Relaxed structures: P63/mmc C(0001) on I-42m Ag2ZnSnS4(110)

9 cells of C(0001) on 1 of Ag2ZnSnS4(110), with [2-1-10] along [1-11]; the film is strained by +4.6% and −4.8% in the plane and −0.1% along its normal. The learned potential PET-MAD placed the film on the substrate, for up to three pairs of terminations. DFT then relaxed up to 6 Å on each side of the interface, with the rest of the substrate held and the rest of the film rigid, and the same atoms of each slab alone.

The interface (12 Ag, 72 C, 24 S, 6 Sn and 6 Zn atoms), relaxed in r2SCAN+rVV10:
120
Lattice="7.1953 0 0 -3.0662 6.5093 0 0 0 50.4" pbc="T T F"
S -2.106 5.607 6.595
Ag 0.046 5.733 7.454
S -0.128 2.399 8.445
Sn -2.944 6.487 8.585
S 1.974 5.526 8.777
Zn 1.781 3.29 9.214
Ag -1.337 3.268 10.473
Ag 0.463 6.434 10.643
S 3.323 2.481 10.665
S -1.947 5.736 10.701
Zn 0 0 12.591
S -0.175 2.336 12.591
Sn 2.065 3.255 12.591
S 1.942 5.672 12.591
Ag 3.598 0 14.518
Ag -1.533 3.255 14.518
S -1.885 5.76 14.47
S 3.246 2.505 14.567
Sn 0 0 16.446
S -0.123 2.417 16.446
Zn 2.065 3.255 16.446
S 1.89 5.59 16.446
S 3.246 2.505 18.324
Ag 3.598 0 18.373
Ag -1.533 3.255 18.373
S -1.885 5.76 18.421
Zn 0 0 20.3
S -0.175 2.336 20.3
Sn 2.065 3.255 20.3
S 1.942 5.672 20.3
Ag 3.598 0 22.227
Ag -1.533 3.255 22.227
S -1.885 5.76 22.178
S 3.246 2.505 22.275
Sn 0 0 24.154
S -0.123 2.417 24.154
Zn 2.064 3.255 24.154
S 1.89 5.59 24.154
S 3.184 2.436 26.036
Ag 5.592 3.162 26.109
S -1.817 5.722 26.095
Ag 0.773 6.476 26.319
Zn 6.906 0.007 27.561
S -0.136 2.253 28
Sn 2.174 3.148 28.147
S 1.957 5.577 28.363
Ag 5.179 2.382 29.404
S 2.975 2.149 30.104
C 0.119 0.603 33.266
C 2.519 0.602 33.282
C 4.917 0.602 33.261
C 1.359 1.337 33.281
C 3.758 1.338 33.283
C 6.155 1.338 33.254
C -0.901 2.772 33.256
C 1.497 2.773 33.279
C 3.896 2.771 33.294
C 0.338 3.508 33.258
C 2.737 3.506 33.293
C 5.133 3.508 33.272
C -1.924 4.943 33.271
C 0.475 4.942 33.26
C 2.873 4.941 33.273
C -0.684 5.677 33.269
C 1.714 5.677 33.256
C 4.112 5.677 33.274
C 0.33 0.434 36.647
C 2.727 0.434 36.645
C 5.127 0.433 36.64
C 0.464 1.869 36.645
C 2.861 1.87 36.645
C 5.26 1.869 36.647
C -0.695 2.604 36.643
C 1.704 2.604 36.645
C 4.103 2.603 36.648
C -0.559 4.04 36.642
C 1.84 4.039 36.648
C 4.239 4.039 36.646
C -1.716 4.774 36.644
C 0.682 4.774 36.645
C 3.08 4.774 36.646
C -1.58 6.209 36.648
C 0.82 6.209 36.643
C 3.218 6.209 36.643
C 1.71 1.089 39.986
C 4.109 1.089 39.986
C 6.507 1.089 39.986
C 0.554 1.822 39.986
C 2.953 1.822 39.986
C 5.351 1.822 39.986
C 0.688 3.258 39.986
C 3.087 3.258 39.986
C 5.485 3.258 39.986
C -0.468 3.992 39.986
C 1.931 3.992 39.986
C 4.329 3.992 39.986
C -0.334 5.428 39.986
C 2.065 5.428 39.986
C 4.463 5.428 39.986
C -1.49 6.161 39.986
C 0.909 6.161 39.986
C 3.307 6.161 39.986
C 0.717 0.187 43.585
C 3.115 0.187 43.585
C 5.513 0.187 43.585
C 1.959 0.92 43.585
C 4.357 0.92 43.585
C 6.756 0.92 43.585
C -0.305 2.357 43.585
C 2.093 2.357 43.585
C 4.492 2.357 43.585
C 0.937 3.09 43.585
C 3.335 3.09 43.585
C 5.733 3.09 43.585
C -1.327 4.526 43.585
C 1.071 4.526 43.585
C 3.469 4.526 43.585
C -0.085 5.26 43.585
C 2.313 5.26 43.585
C 4.711 5.26 43.585

The slab of I-42m Ag2ZnSnS4(110) alone (12 Ag, 24 S, 6 Sn and 6 Zn atoms), relaxed in r2SCAN+rVV10:
48
Lattice="7.1953 0 0 -3.0662 6.5093 0 0 0 38.4" pbc="T T F"
S -2.106 5.607 7.422
Ag 0.046 5.733 8.281
S -0.128 2.399 9.273
Sn -2.944 6.487 9.412
S 1.974 5.526 9.604
Zn 1.781 3.29 10.042
Ag -1.337 3.268 11.3
S 3.323 2.481 11.492
S -1.947 5.736 11.528
Ag 0.463 6.434 11.47
Zn 0 0 13.418
S -0.175 2.336 13.418
Sn 2.065 3.255 13.418
S 1.942 5.672 13.418
Ag 3.598 0 15.346
Ag -1.533 3.255 15.346
S -1.885 5.76 15.297
S 3.246 2.505 15.394
Sn 0 0 17.273
S -0.123 2.417 17.273
Zn 2.065 3.255 17.273
S 1.89 5.59 17.273
Ag 3.598 0 19.2
S 3.246 2.505 19.151
Ag -1.533 3.255 19.2
S -1.885 5.76 19.248
Zn 0 0 21.127
S -0.175 2.336 21.127
Sn 2.065 3.255 21.127
S 1.942 5.672 21.127
S -1.885 5.76 23.006
Ag 3.598 0 23.054
S 3.246 2.505 23.103
Ag -1.533 3.255 23.054
Sn 0 0 24.981
S -0.123 2.417 24.981
Zn 2.064 3.255 24.981
S 1.89 5.59 24.981
S 3.182 2.477 26.871
Ag 5.59 3.174 26.927
S -1.8 5.732 26.902
Ag 3.801 0.01 27.106
Zn 6.921 0.024 28.359
S -0.089 2.262 28.791
Sn 2.189 3.224 28.989
S 1.946 5.646 29.133
Ag 5.174 2.462 30.111
S 3.025 2.34 30.977

The strained slab of P63/mmc C(0001) alone (72 C atoms), relaxed in r2SCAN+rVV10:
72
Lattice="7.1953 0 0 -3.0662 6.5093 0 0 0 24" pbc="T T F"
C 0.007 0.584 6.797
C 2.405 0.583 6.796
C 4.804 0.584 6.797
C 1.246 1.319 6.797
C 3.644 1.319 6.797
C 6.043 1.319 6.797
C -1.015 2.753 6.797
C 1.383 2.753 6.796
C 3.781 2.753 6.798
C 0.225 3.488 6.797
C 2.623 3.489 6.796
C 5.021 3.488 6.798
C -2.037 4.923 6.797
C 0.362 4.923 6.796
C 2.76 4.923 6.797
C -0.798 5.658 6.796
C 1.601 5.659 6.797
C 3.999 5.658 6.796
C 0.359 0.381 10.269
C 2.757 0.38 10.269
C 5.155 0.38 10.27
C 0.495 1.816 10.27
C 2.893 1.815 10.27
C 5.291 1.815 10.269
C -0.664 2.549 10.269
C 1.735 2.551 10.27
C 4.133 2.55 10.269
C -0.528 3.984 10.269
C 1.871 3.985 10.269
C 4.269 3.985 10.27
C -1.686 4.72 10.27
C 0.712 4.719 10.269
C 3.111 4.72 10.27
C -1.549 6.154 10.269
C 0.849 6.154 10.27
C 3.248 6.155 10.27
C 1.833 0.981 13.727
C 4.232 0.981 13.727
C 6.63 0.981 13.727
C 0.677 1.714 13.727
C 3.076 1.714 13.727
C 5.474 1.714 13.727
C 0.811 3.151 13.727
C 3.21 3.151 13.727
C 5.608 3.151 13.727
C -0.345 3.884 13.727
C 2.054 3.884 13.727
C 4.452 3.884 13.727
C -0.211 5.321 13.727
C 2.188 5.321 13.727
C 4.586 5.321 13.727
C -1.367 6.054 13.727
C 1.032 6.054 13.727
C 3.43 6.054 13.727
C 0.84 0.079 17.326
C 3.238 0.079 17.326
C 5.636 0.079 17.326
C -0.317 0.813 17.326
C 2.082 0.813 17.326
C 4.48 0.813 17.326
C -0.182 2.249 17.326
C 2.216 2.249 17.326
C 4.614 2.249 17.326
C -1.339 2.982 17.326
C 1.06 2.982 17.326
C 3.458 2.982 17.326
C -1.204 4.419 17.326
C 1.194 4.419 17.326
C 3.592 4.419 17.326
C -2.361 5.152 17.326
C 0.038 5.152 17.326
C 2.436 5.152 17.326
